Relaxed point defects in Co4Ni15Ge (P4/mmm)

Each is one defect in a periodic cell, named by the atoms that it adds and removes. Nearby atoms may have rearranged, and its site needn't be the most stable one. Unless it was free, the lattice is the bulk crystal's, which may come from another functional.

One interstitial H atom (Co16Ge4HNi60, net moment 69.4 μB), relaxed in r2SCAN with the lattice free:
81
Lattice="6.991 0 0 6.991 6.991 0 -17.4774 -17.4774 17.6034" pbc="T T T"
Ni -0.005 -1.752 1.794
Ni 3.503 -1.752 1.794
Ni 1.749 -0.035 1.793
Ni 5.245 -0.01 1.794
H 1.749 1.743 1.75
Ni 3.528 1.743 1.793
Ni 6.961 1.743 1.793
Ni 5.245 3.497 1.794
Ni 8.74 3.522 1.793
Ni -1.746 -1.752 3.547
Co -3.484 -3.49 3.562
Co -0.009 -3.49 3.562
Ni 1.749 -1.752 3.552
Co -0.009 -0.015 3.562
Co 3.507 -0.015 3.562
Ni 1.749 1.743 3.584
Ni 5.245 1.743 3.552
Ni -3.491 -5.248 5.31
Ni -0.002 -5.248 5.31
Ni -1.746 -3.499 5.314
Ni 1.749 -3.497 5.31
Ni 0.001 -1.752 5.314
Ni 3.498 -1.752 5.314
Ni 1.749 -0.007 5.31
Ni 5.245 -0.005 5.314
Ni -5.242 -5.248 7.045
Ni -1.746 -5.248 7.047
Ni -1.746 -1.752 7.049
Ni 1.749 -1.752 7.047
Co -6.989 -6.995 7.07
Co -3.495 -6.995 7.07
Co -3.495 -3.501 7.07
Co 0.002 -3.501 7.07
Ni -5.242 -6.995 8.802
Ni -1.746 -6.995 8.801
Ni -3.494 -5.248 8.802
Ni 0.002 -5.248 8.802
Ni -1.746 -3.5 8.801
Ni 1.749 -3.5 8.802
Ni 0.002 -1.752 8.801
Ni 3.496 -1.752 8.801
Co -6.99 -6.996 10.534
Co -3.494 -6.996 10.534
Co -3.494 -3.5 10.534
Co 0.001 -3.5 10.534
Ni -8.737 -8.743 10.556
Ni -5.242 -8.743 10.555
Ni -5.242 -5.248 10.555
Ni -1.746 -5.248 10.555
Ni -8.737 -10.491 12.292
Ni -5.242 -10.491 12.291
Ni -6.99 -8.743 12.292
Ni -3.494 -8.743 12.292
Ni -5.242 -6.995 12.291
Ni -1.746 -6.996 12.292
Ni -3.494 -5.248 12.291
Ni 0.001 -5.248 12.291
Ni -12.233 -12.239 14.047
Ni -8.737 -12.239 14.05
Co -10.485 -10.491 14.041
Co -6.99 -10.491 14.041
Ni -5.242 -8.743 14.05
Co -6.99 -6.995 14.041
Co -3.494 -6.995 14.041
Ni -8.737 -8.743 14.052
Ni -12.233 -13.985 15.789
Ni -8.737 -13.984 15.79
Ni -10.486 -12.239 15.789
Ni -6.989 -12.239 15.789
Ni -8.737 -10.494 15.79
Ni -5.242 -10.492 15.789
Ni -6.987 -8.743 15.79
Ni -3.497 -8.743 15.79
Ni -15.728 -15.734 17.57
Ni -12.233 -15.734 17.588
Ge -13.975 -13.98 17.587
Ge -10.491 -13.98 17.587
Ni -12.233 -12.239 17.588
Ni -8.737 -12.239 17.588
Ge -10.491 -10.497 17.587
Ge -6.984 -10.497 17.587

One interstitial He atom (Co20Ge5HeNi75, net moment 88.5 μB), relaxed in r2SCAN with the lattice free:
101
Lattice="7.0134 -3.5067 0 10.52 3.5067 0 21.0401 7.0134 17.595" pbc="T T T"
Ni 6.999 -1.61 1.715
Ni 15.637 -0.014 1.715
Ni 10.534 1.61 1.715
Ni 12.417 3.521 1.715
Ni 10.534 -1.715 1.797
Ni 5.221 0.014 1.797
Ni 8.767 0 1.805
Ni 12.312 -0.014 1.797
Ni 6.999 1.715 1.797
Ni 14.027 1.753 1.805
He 10.52 3.507 2.383
Ni 8.76 1.734 3.541
Ni 12.292 1.747 3.541
Ni 5.26 1.753 3.544
Ni 15.761 1.76 3.541
Ni 19.293 1.772 3.541
Co 10.535 0.023 3.553
Co 14.049 -0.015 3.553
Co 14.004 3.522 3.553
Co 17.518 3.484 3.553
Co 10.52 3.507 3.96
Ni 12.294 -0.01 5.312
Ni 14.027 1.753 5.317
Ni 21.05 1.773 5.312
Ni 15.76 3.517 5.312
Ni 19.287 3.507 5.317
Ni 17.523 5.24 5.312
Ni 15.701 -0.007 5.365
Ni 10.527 1.675 5.365
Ni 17.527 1.832 5.365
Ni 12.352 3.513 5.365
Co 10.52 3.507 7.033
Ni 12.294 1.734 7.064
Ni 15.759 1.772 7.064
Ni 19.306 1.774 7.064
Co 14.028 3.519 7.085
Co 17.521 3.508 7.085
Co 21.053 3.505 7.085
Co 24.545 3.494 7.085
Ni 19.268 5.239 7.064
Ni 15.78 5.26 7.051
Ni 21.043 1.75 8.811
Ni 17.53 1.751 8.784
Ni 12.271 3.51 8.784
Ni 15.784 3.51 8.811
Ni 19.287 3.507 8.803
Ni 22.79 3.504 8.811
Ni 26.302 3.503 8.784
Ni 17.53 5.264 8.811
Ni 21.043 5.262 8.784
Ni 24.547 5.26 8.803
Ni 19.284 1.748 10.546
Co 14.023 3.503 10.529
Co 17.537 3.503 10.529
Co 21.036 3.51 10.529
Co 24.55 3.511 10.529
Ni 19.29 5.265 10.546
Ni 22.788 5.263 10.546
Ni 26.305 5.257 10.546
Co 21.04 7.013 10.522
Ni 15.78 5.26 10.553
Ni 21.039 1.753 12.277
Ni 19.287 3.507 12.276
Ni 22.793 3.508 12.277
Ni 26.303 3.509 12.277
Ni 17.534 5.261 12.277
Ni 21.038 5.263 12.277
Ni 24.547 5.26 12.276
Ni 28.056 5.257 12.277
Ni 22.791 7.011 12.277
Ni 26.301 7.012 12.277
Co 21.039 3.505 14.017
Co 24.545 3.508 14.017
Ni 19.286 5.26 14.028
Ni 22.793 5.26 14.028
Ni 26.3 5.26 14.028
Ni 29.807 5.26 14.028
Co 21.04 7.013 14.027
Co 24.548 7.012 14.017
Co 28.055 7.015 14.017
Ni 26.3 8.767 14.027
Ni 26.297 3.506 15.763
Ni 21.041 5.257 15.763
Ni 24.547 5.26 15.767
Ni 28.053 5.263 15.763
Ni 31.561 5.257 15.764
Ni 22.797 7.014 15.763
Ni 26.303 7.014 15.764
Ni 29.807 7.013 15.767
Ni 33.31 7.013 15.764
Ni 28.053 8.77 15.764
Ge 21.04 7.013 17.524
Ge 24.566 7.018 17.546
Ge 28.049 7.033 17.546
Ge 31.565 6.994 17.546
Ge 35.047 7.009 17.546
Ni 26.291 5.263 17.569
Ni 29.809 5.269 17.569
Ni 26.3 8.767 17.573
Ni 29.804 8.758 17.569
Ni 33.322 8.764 17.569

One interstitial B atom (BCo20Ge5Ni75, net moment 86.6 μB), relaxed in r2SCAN with the lattice free:
101
Lattice="7.0063 -3.5032 0 10.5095 3.5032 0 21.0189 7.0063 17.6302" pbc="T T T"
Ni 5.235 -1.767 0.037
Ni 12.286 -1.738 0.037
Ge 3.527 -0.013 0.031
Ge 6.988 0.011 0.031
Ge 10.524 0.02 0.031
Ge 14.015 -0.001 0.018
Ni 12.278 1.728 0.037
Ni 8.746 1.773 0.037
Ge 10.5 3.481 0.031
Ni 8.76 -1.752 0.051
Ni 10.519 -1.751 1.822
Ni 5.257 -0.001 1.83
Ni 8.758 0.006 1.822
Ni 12.266 0.001 1.838
Ni 15.764 -0.002 1.838
Ni 14.017 1.748 1.838
Ni 17.511 1.749 1.822
Ni 7.007 1.753 1.838
Ni 10.512 1.751 1.83
Ni 12.265 3.495 1.822
Co 10.509 -0.003 3.571
Co 14.015 -0.001 3.58
Ni 5.257 1.75 3.567
Ni 8.761 1.751 3.567
Ni 12.262 1.751 3.567
Ni 15.767 1.752 3.567
Ni 19.27 1.751 3.553
Co 10.514 3.504 3.571
Co 14.013 3.505 3.571
Co 17.52 3.5 3.571
Ni 12.262 -0.001 5.319
Ni 15.768 -0.001 5.319
Ni 10.512 1.751 5.318
Ni 14.015 1.752 5.319
Ni 17.52 1.751 5.319
Ni 21.019 1.75 5.319
Ni 12.263 3.504 5.319
Ni 15.767 3.502 5.318
Ni 19.27 3.5 5.319
Ni 17.518 5.252 5.319
Ni 12.263 1.752 7.049
Ni 15.767 1.751 7.049
Ni 15.766 5.253 7.049
Ni 19.27 5.253 7.049
Ni 19.27 1.751 7.054
Co 10.513 3.502 7.072
Co 14.015 3.503 7.072
Co 17.518 3.501 7.072
Co 21.02 3.502 7.072
Co 24.524 3.502 7.069
Ni 14.012 1.749 8.797
Ni 17.519 1.75 8.801
Ni 21.021 1.751 8.801
Ni 12.264 3.503 8.801
Ni 15.767 3.502 8.798
Ni 19.269 3.502 8.801
Ni 22.774 3.5 8.797
Ni 26.275 3.505 8.797
Ni 17.521 5.255 8.797
Ni 21.021 5.254 8.798
Co 14.019 3.5 10.525
Co 17.514 3.504 10.525
Co 21.023 3.506 10.525
Co 24.524 3.502 10.525
Ni 22.776 5.248 10.547
Ni 15.773 5.257 10.547
Ni 19.267 5.26 10.547
Ni 26.27 5.251 10.547
Co 21.02 7.002 10.525
Ni 19.27 1.751 10.56
Ni 21.05 1.755 12.266
Ni 19.265 3.531 12.266
Ni 22.779 3.506 12.286
Ni 26.27 3.498 12.286
Ni 24.529 5.248 12.286
Ni 27.998 5.25 12.266
Ni 17.514 5.26 12.286
Ni 21.021 5.254 12.289
Ni 22.777 6.976 12.266
Ni 26.276 7.005 12.289
Ni 29.779 5.254 13.872
Co 21.031 3.521 14.038
Co 24.524 3.502 14.05
Co 21.012 6.987 14.038
Co 24.543 6.996 14.038
Co 28.009 7.015 14.038
Ni 22.783 5.249 14.053
Ni 26.271 5.244 14.053
Ni 19.26 5.259 14.053
Ni 33.287 5.264 14.053
B 29.779 5.254 15.73
Ni 26.26 3.469 15.821
Ni 24.558 5.238 15.821
Ni 21.021 5.254 15.831
Ni 26.276 7.005 15.831
Ni 33.298 7.039 15.821
Ni 27.994 8.773 15.821
Ni 27.909 5.234 15.861
Ni 31.649 5.273 15.861
Ni 22.792 6.887 15.861
Ni 29.76 7.124 15.861

One interstitial O atom (Co20Ge5Ni75O, net moment 89.1 μB), relaxed in r2SCAN with the lattice free:
101
Lattice="6.9948 -3.507 0 10.4923 3.5072 0 20.9846 7.0143 17.6577" pbc="T T T"
Ni 10.495 -1.749 1.776
Ni 5.247 0 1.772
Ni 8.742 0.002 1.773
Ni 12.248 -0.003 1.773
Ni 15.742 -0.002 1.772
Ni 10.494 1.748 1.776
Ni 13.997 1.75 1.774
Ni 6.997 1.753 1.772
Ni 17.485 1.756 1.774
Ni 12.243 3.506 1.786
Ni 12.246 -1.751 3.521
Co 6.988 0.01 3.52
Co 10.495 -0.001 3.516
Co 14.001 -0.012 3.52
Ni 8.743 1.749 3.521
Ni 12.252 1.73 3.505
Ni 15.741 1.753 3.52
Ni 19.23 1.776 3.505
Co 10.484 3.503 3.528
Co 14.003 3.51 3.528
Ni 12.243 3.506 5.149
Ni 12.264 -0.019 5.281
Ni 15.743 -0.011 5.278
Ni 10.489 1.709 5.273
Ni 14.011 1.72 5.278
Ni 6.997 1.753 5.293
Ni 17.47 1.785 5.278
Ni 20.993 1.797 5.273
Ni 15.739 3.517 5.278
Ni 19.218 3.525 5.281
Co 17.319 -0.022 7.08
Ni 12.263 1.589 7.061
Ni 15.741 1.753 7.057
Ni 22.757 1.798 7.062
Ni 19.219 1.916 7.061
O 12.243 3.506 7.061
Co 14.162 3.527 7.08
Co 17.454 3.528 7.089
Co 20.987 3.506 7.08
Co 24.52 3.485 7.089
Ni 19.217 5.215 7.062
Ni 17.49 5.26 8.85
Ni 17.471 1.778 8.868
Ni 20.993 1.788 8.868
Ni 15.739 3.515 8.861
Ni 19.222 3.523 8.864
Ni 22.752 3.49 8.864
Ni 26.235 3.498 8.861
Ni 20.981 5.225 8.868
Ni 24.503 5.235 8.868
Ni 12.243 3.506 8.979
Ni 19.232 1.771 10.628
Ni 22.737 1.757 10.616
Co 14.004 3.511 10.592
Co 17.48 3.518 10.607
Co 20.987 3.506 10.609
Co 24.494 3.495 10.607
Ni 22.742 5.241 10.628
Ni 19.237 5.255 10.616
Ni 26.233 5.26 10.621
Co 20.976 7.009 10.592
Ni 22.736 7.013 12.345
Ni 20.989 1.752 12.354
Ni 19.239 3.509 12.356
Ni 22.735 3.504 12.356
Ni 26.234 3.507 12.354
Ni 17.49 5.26 12.358
Ni 20.985 5.261 12.354
Ni 24.49 5.259 12.352
Ni 27.977 5.261 12.352
Ni 26.233 7.013 12.354
Co 20.987 3.506 14.099
Co 24.482 3.507 14.102
Ni 19.24 5.261 14.108
Ni 22.736 5.264 14.104
Ni 26.233 5.26 14.108
Ni 29.731 5.256 14.104
Co 20.989 7.014 14.095
Co 24.483 7.013 14.095
Co 27.984 7.013 14.102
Ni 26.231 8.766 14.108
Ni 26.235 3.508 15.844
Ni 20.988 5.262 15.845
Ni 24.483 5.262 15.846
Ni 27.984 5.258 15.846
Ni 31.479 5.258 15.845
Ni 22.736 7.013 15.846
Ni 26.232 7.012 15.844
Ni 29.732 7.012 15.845
Ni 33.226 7.015 15.845
Ni 27.982 8.767 15.841
Ni 26.233 5.26 17.636
Ni 29.731 5.258 17.643
Ge 20.988 7.013 17.645
Ge 24.483 7.014 17.645
Ge 27.981 7.014 17.636
Ge 31.479 7.014 17.638
Ge 34.977 7.013 17.636
Ni 26.233 8.767 17.636
Ni 29.731 8.767 17.636
Ni 33.228 8.769 17.643

One interstitial N atom (Co20Ge5NNi75, net moment 87.3 μB), relaxed in r2SCAN with the lattice free:
101
Lattice="7.0014 -3.5007 0 10.5021 3.5007 0 21.0042 7.0014 17.6301" pbc="T T T"
Ni 10.503 -1.75 1.787
Ni 5.252 -0.002 1.787
Ni 8.754 -0.001 1.789
Ni 12.256 0.001 1.787
Ni 15.758 -0.001 1.792
Ni 7.005 1.749 1.787
Ni 14.005 1.749 1.789
Ni 17.506 1.747 1.792
Ni 10.505 1.752 1.792
Ni 12.252 3.5 1.792
Co 10.506 0 3.53
Co 14.006 -0.002 3.53
Ni 5.253 1.749 3.522
Ni 8.755 1.748 3.53
Ni 15.755 1.749 3.53
Ni 12.256 1.75 3.53
Ni 19.255 1.75 3.53
Co 14.004 3.501 3.53
Co 17.504 3.499 3.53
Co 10.504 3.5 3.558
Ni 12.259 -0.006 5.28
Ni 15.741 -0.003 5.289
Ni 6.999 1.746 5.28
Ni 10.506 1.735 5.289
Ni 14.005 1.749 5.281
Ni 17.504 1.764 5.289
Ni 21.012 1.753 5.28
Ni 12.269 3.502 5.289
Ni 15.752 3.505 5.28
Ni 19.256 3.5 5.281
Ni 12.291 1.723 7.011
Ni 15.719 1.776 7.011
Ni 19.283 1.786 7.011
Co 10.504 3.5 6.959
Co 14.006 3.515 7.049
Co 17.49 3.5 7.049
Co 21.022 3.499 7.049
Co 24.507 3.484 7.049
Ni 19.23 5.214 7.011
Ni 15.756 5.25 7.027
Ni 14.005 1.749 8.808
Ni 17.494 1.84 8.808
Ni 21.024 1.772 8.808
N 10.504 3.5 8.808
Ni 12.345 3.512 8.808
Ni 15.733 3.517 8.808
Ni 19.256 3.5 8.808
Ni 22.779 3.483 8.808
Ni 26.167 3.488 8.808
Ni 17.489 5.228 8.808
Ni 21.019 5.16 8.808
Ni 19.283 1.786 10.606
Co 14.006 3.515 10.568
Co 17.49 3.5 10.568
Co 21.022 3.499 10.568
Co 24.507 3.484 10.568
Ni 19.23 5.214 10.606
Ni 22.794 5.224 10.606
Ni 15.756 5.25 10.59
Ni 26.221 5.277 10.606
Co 21.007 7.001 10.658
Ni 21.012 1.753 12.337
Ni 19.256 3.5 12.335
Ni 22.761 3.495 12.337
Ni 26.243 3.498 12.327
Ni 17.501 5.246 12.337
Ni 21.008 5.236 12.327
Ni 24.507 5.25 12.335
Ni 28.006 5.264 12.327
Ni 22.771 7.002 12.327
Ni 26.254 7.005 12.337
Co 21.008 3.501 14.087
Co 24.508 3.498 14.087
Ni 19.257 5.249 14.087
Ni 26.257 5.249 14.087
Ni 22.758 5.251 14.087
Ni 29.757 5.251 14.087
Co 21.007 7.001 14.059
Co 24.506 7.002 14.087
Co 28.007 6.999 14.087
Ni 26.258 8.751 14.095
Ni 26.26 3.5 15.825
Ni 28.008 5.247 15.825
Ni 21.007 5.253 15.825
Ni 24.507 5.25 15.828
Ni 31.507 5.251 15.83
Ni 22.754 7.001 15.825
Ni 26.257 6.999 15.83
Ni 29.758 7.001 15.828
Ni 33.26 7.002 15.83
Ni 28.009 8.75 15.83
Ni 26.258 5.249 17.623
Ni 29.757 5.25 17.623
Ge 21.007 7.001 17.623
Ge 24.505 7.001 17.623
Ge 28.008 6.998 17.623
Ge 31.509 7.003 17.623
Ge 35.012 7 17.623
Ni 26.258 8.751 17.623
Ni 29.759 8.751 17.623
Ni 33.259 8.752 17.623

One interstitial C atom (CCo20Ge5Ni75, net moment 86.8 μB), relaxed in r2SCAN with the lattice free:
101
Lattice="6.9869 -3.4934 0 10.4803 3.4934 0 20.9607 6.9869 17.6929" pbc="T T T"
Ni 10.481 -1.744 1.791
Ni 5.239 -0.003 1.791
Ni 8.736 -0.001 1.792
Ni 12.233 0.001 1.791
Ni 15.727 -0.003 1.798
Ni 6.991 1.742 1.791
Ni 10.484 1.75 1.798
Ni 13.976 1.746 1.792
Ni 17.468 1.742 1.798
Ni 12.225 3.494 1.798
Co 10.493 0.009 3.53
Co 13.986 -0.011 3.53
Ni 5.243 1.746 3.535
Ni 8.739 1.74 3.539
Ni 12.235 1.749 3.539
Ni 15.717 1.743 3.539
Ni 19.213 1.752 3.539
Co 13.967 3.503 3.53
Co 17.459 3.483 3.53
Co 10.483 3.493 3.585
Ni 12.259 -0.007 5.293
Ni 15.698 -0.01 5.302
Ni 10.491 1.721 5.302
Ni 13.976 1.746 5.286
Ni 17.461 1.771 5.302
Ni 20.969 1.776 5.293
Ni 12.254 3.501 5.302
Ni 15.693 3.499 5.293
Ni 19.216 3.493 5.286
Ni 17.463 5.209 5.293
Ni 12.288 1.714 7.038
Ni 15.664 1.778 7.038
Ni 19.248 1.804 7.038
Co 10.483 3.493 6.984
Ni 19.184 5.181 7.038
Co 13.955 3.523 7.062
Co 17.439 3.471 7.062
Co 20.993 3.514 7.062
Co 24.478 3.462 7.062
Ni 15.723 5.239 7.057
Ni 13.976 1.746 8.84
Ni 17.454 1.849 8.84
Ni 20.979 1.798 8.84
C 10.483 3.493 8.84
Ni 12.333 3.508 8.84
Ni 15.67 3.508 8.84
Ni 19.216 3.493 8.84
Ni 22.762 3.477 8.84
Ni 26.1 3.477 8.84
Ni 20.979 5.136 8.84
Ni 17.454 5.187 8.84
Ni 19.248 1.804 10.641
Co 13.955 3.523 10.617
Co 17.439 3.471 10.617
Co 20.993 3.514 10.617
Co 24.478 3.462 10.617
Ni 15.723 5.239 10.622
Ni 19.184 5.181 10.641
Ni 22.768 5.207 10.641
Ni 26.145 5.271 10.641
Co 20.963 6.986 10.695
Ni 20.969 1.776 12.387
Ni 19.216 3.493 12.394
Ni 22.74 3.486 12.387
Ni 26.178 3.484 12.378
Ni 17.463 5.209 12.387
Ni 20.972 5.214 12.378
Ni 24.456 5.239 12.394
Ni 27.941 5.264 12.378
Ni 22.735 6.995 12.378
Ni 26.173 6.992 12.387
Co 20.973 3.502 14.149
Co 24.466 3.482 14.149
Ni 19.219 5.233 14.141
Ni 22.716 5.242 14.141
Ni 26.197 5.236 14.141
Ni 29.693 5.245 14.141
Co 20.963 6.986 14.094
Co 24.447 6.996 14.149
Co 27.939 6.977 14.149
Ni 26.203 8.733 14.144
Ni 26.207 3.491 15.882
Ni 20.965 5.243 15.882
Ni 24.456 5.239 15.887
Ni 27.948 5.235 15.882
Ni 31.441 5.243 15.888
Ni 22.706 6.988 15.882
Ni 26.199 6.984 15.888
Ni 29.697 6.986 15.887
Ni 33.194 6.988 15.888
Ni 27.952 8.729 15.888
Ni 26.203 5.237 17.686
Ni 29.694 5.239 17.686
Ge 20.963 6.986 17.686
Ge 24.452 6.988 17.686
Ge 27.948 6.982 17.686
Ge 31.445 6.99 17.686
Ge 34.941 6.984 17.686
Ni 26.203 8.733 17.686
Ni 29.699 8.733 17.686
Ni 33.19 8.735 17.686

One interstitial S atom (Co20Ge5Ni75S, net moment 86.8 μB), relaxed in r2SCAN with the lattice free:
101
Lattice="-3.5178 -7.0219 0 10.5538 3.5107 0 21.1077 7.0213 17.6665" pbc="T T T"
Ni -0.006 -5.276 1.195
Ni 1.746 -3.525 1.771
Ni 5.271 -3.521 1.773
Ni 3.517 -1.784 1.771
Ni 6.992 -1.776 1.773
Ni 5.275 0.004 1.78
Ni 8.784 -0.023 1.78
Ni 7.067 1.757 1.773
Ni 10.542 1.764 1.771
Ni 12.313 3.505 1.771
S 10.548 -1.765 3.196
Co 3.553 -3.435 3.577
Ni 5.343 -1.803 3.566
Ni 8.55 -1.804 3.625
Co 7.03 -0.01 3.579
Ni 12.307 1.746 3.552
Ni 5.509 1.785 3.625
Ni 8.717 1.784 3.566
Co 10.507 3.415 3.577
Co 3.551 -0.27 3.664
Co 10.508 0.25 3.664
Ni 5.271 -3.521 5.384
Ni 6.995 -1.797 5.412
Ni 10.548 -1.765 5.392
Ni 8.736 0.008 5.38
Ni 12.333 0.021 5.384
Ni 14.079 1.7 5.429
Ni 7.064 1.777 5.412
Ni 10.534 1.791 5.429
Ni 12.28 3.47 5.384
Ni 15.877 3.483 5.38
Ni 8.783 -1.77 7.102
Co 10.537 -0.01 7.107
Ni 12.307 1.746 7.122
Ni 15.823 1.74 7.131
Ni 8.79 1.751 7.131
Co 14.076 3.501 7.107
Co 17.583 3.501 7.136
Ni 15.83 5.261 7.102
Co 14.067 -0.011 7.151
Co 10.546 3.502 7.151
Ni 10.548 -1.765 8.839
Ni 12.303 -0.011 8.851
Ni 15.825 -0.01 8.867
Ni 10.549 1.742 8.855
Ni 14.064 1.749 8.855
Ni 17.588 1.75 8.857
Ni 12.31 3.502 8.851
Ni 15.821 3.505 8.852
Ni 19.346 3.496 8.852
Ni 17.579 5.252 8.857
Co 10.549 -0.013 10.577
Co 14.061 -0.011 10.581
Ni 12.307 1.746 10.595
Ni 15.824 1.749 10.595
Ni 19.347 1.746 10.595
Co 14.064 3.504 10.577
Co 17.583 3.501 10.582
Ni 15.82 5.256 10.595
Ni 19.343 5.252 10.595
Co 21.106 7.012 10.581
Ni 12.302 -0.013 12.325
Ni 15.825 -0.01 12.312
Ni 14.058 1.749 12.322
Ni 17.588 1.747 12.323
Ni 21.102 1.745 12.327
Ni 15.819 3.504 12.325
Ni 19.348 3.498 12.325
Ni 17.579 5.255 12.323
Ni 21.109 5.253 12.322
Ni 22.865 7.014 12.325
Co 14.069 -0.013 14.052
Ni 15.813 1.743 14.055
Ni 19.351 1.744 14.084
Co 17.583 3.501 14.051
Co 21.102 3.487 14.08
Ni 19.354 5.259 14.055
Ni 22.86 5.256 14.068
Co 21.098 7.015 14.052
Co 24.619 7.025 14.08
Ni 26.37 8.768 14.084
Ni 15.825 -0.01 15.809
Ni 17.55 1.742 15.762
Ni 19.325 3.505 15.798
Ni 22.875 3.509 15.803
Ni 24.624 5.238 15.797
Ni 21.097 5.274 15.797
Ni 22.846 7.004 15.803
Ni 26.396 7.008 15.798
Ni 28.171 8.77 15.762
Ni 21.102 1.745 15.895
Ni 19.172 1.741 17.544
Ge 21.092 3.608 17.534
Ge 24.628 6.905 17.534
Ni 26.548 8.771 17.544
Ge 24.631 3.52 17.628
Ni 22.86 5.256 17.633
Ni 26.395 5.253 17.62
Ge 21.09 6.993 17.628
Ge 28.137 7.012 17.648
Ni 29.88 8.77 17.62

One interstitial Mg atom (Co20Ge5MgNi75, net moment 88.1 μB), relaxed in r2SCAN with the lattice free:
101
Lattice="7.0433 -3.5112 0.0006 10.572 3.5253 0.0006 21.1453 7.0497 17.6883" pbc="T T T"
Ni 10.517 -1.755 1.749
Ni 12.289 0.011 1.734
Ni 15.804 0.009 1.749
Ni 7 1.759 1.746
Ni 10.52 1.775 1.744
Ni 12.274 3.519 1.738
Ni 5.227 0.002 1.766
Ni 8.763 0.006 1.754
Ni 14.042 1.757 1.755
Ni 17.564 1.775 1.752
Ni 12.277 -1.727 3.477
Co 7.003 0.009 3.494
Co 10.572 0.018 3.462
Co 14.03 -0.023 3.508
Co 17.577 0.028 3.506
Ni 15.805 1.749 3.467
Ni 8.763 1.777 3.467
Ni 12.277 1.762 3.492
Ni 19.325 1.758 3.475
Co 13.979 3.515 3.491
Ni 15.731 3.527 5.031
Ni 19.425 3.529 5.052
Ni 15.82 0.014 5.168
Ni 14.032 1.68 5.228
Ni 21.09 1.803 5.23
Ni 12.26 3.515 5.248
Ni 12.251 0.018 5.268
Ni 10.526 1.79 5.27
Ni 17.58 1.829 5.339
Ni 17.553 5.257 5.346
Ni 15.774 1.4 7.078
Ni 12.212 1.699 7.082
Ni 19.441 1.665 7.084
Ni 22.724 1.978 7.087
Mg 14.072 3.414 7.084
Co 16.595 3.446 7.068
Co 24.503 3.548 7.102
Co 10.714 3.562 7.096
Co 20.996 3.588 7.1
Co 18.594 3.715 7.087
Ni 19.458 5.697 7.079
Ni 17.582 1.827 8.826
Ni 17.553 5.26 8.823
Ni 12.26 3.515 8.932
Ni 22.819 3.54 8.914
Ni 24.601 5.218 8.947
Ni 21.099 5.317 8.905
Ni 21.093 1.793 8.961
Ni 26.391 3.544 8.994
Ni 15.746 3.524 9.116
Ni 19.43 3.528 9.115
Co 24.604 3.51 10.648
Ni 19.317 1.751 10.679
Ni 22.866 1.791 10.678
Co 17.58 3.536 10.656
Co 21.128 3.533 10.709
Co 28.142 3.55 10.651
Ni 19.333 5.313 10.691
Ni 22.841 5.288 10.663
Ni 26.385 5.273 10.687
Co 24.576 7.039 10.655
Ni 19.33 3.526 12.395
Ni 22.865 3.535 12.407
Ni 26.376 3.535 12.399
Ni 17.576 5.289 12.406
Ni 21.091 5.303 12.397
Ni 24.617 5.289 12.386
Ni 28.137 5.294 12.405
Ni 31.663 5.281 12.387
Ni 22.845 7.041 12.399
Ni 26.382 7.056 12.385
Co 24.615 3.535 14.141
Co 28.136 3.54 14.146
Ni 19.335 5.284 14.145
Ni 22.856 5.293 14.142
Ni 26.373 5.298 14.141
Ni 29.908 5.295 14.139
Ni 33.42 5.293 14.139
Co 24.618 7.046 14.132
Co 28.144 7.05 14.127
Co 31.668 7.056 14.126
Ni 26.375 3.537 15.871
Ni 21.095 5.289 15.87
Ni 24.616 5.292 15.872
Ni 28.14 5.3 15.87
Ni 31.664 5.295 15.868
Ni 22.857 7.051 15.872
Ni 26.379 7.051 15.868
Ni 29.906 7.051 15.866
Ni 33.425 7.054 15.869
Ni 28.142 8.805 15.869
Ni 29.905 8.808 17.649
Ge 28.134 3.542 17.651
Ni 26.375 5.299 17.657
Ni 29.902 5.3 17.654
Ni 33.424 5.292 17.654
Ge 24.62 7.049 17.661
Ge 28.139 7.052 17.663
Ge 31.665 7.054 17.656
Ge 35.191 7.055 17.651
Ni 33.429 8.816 17.652
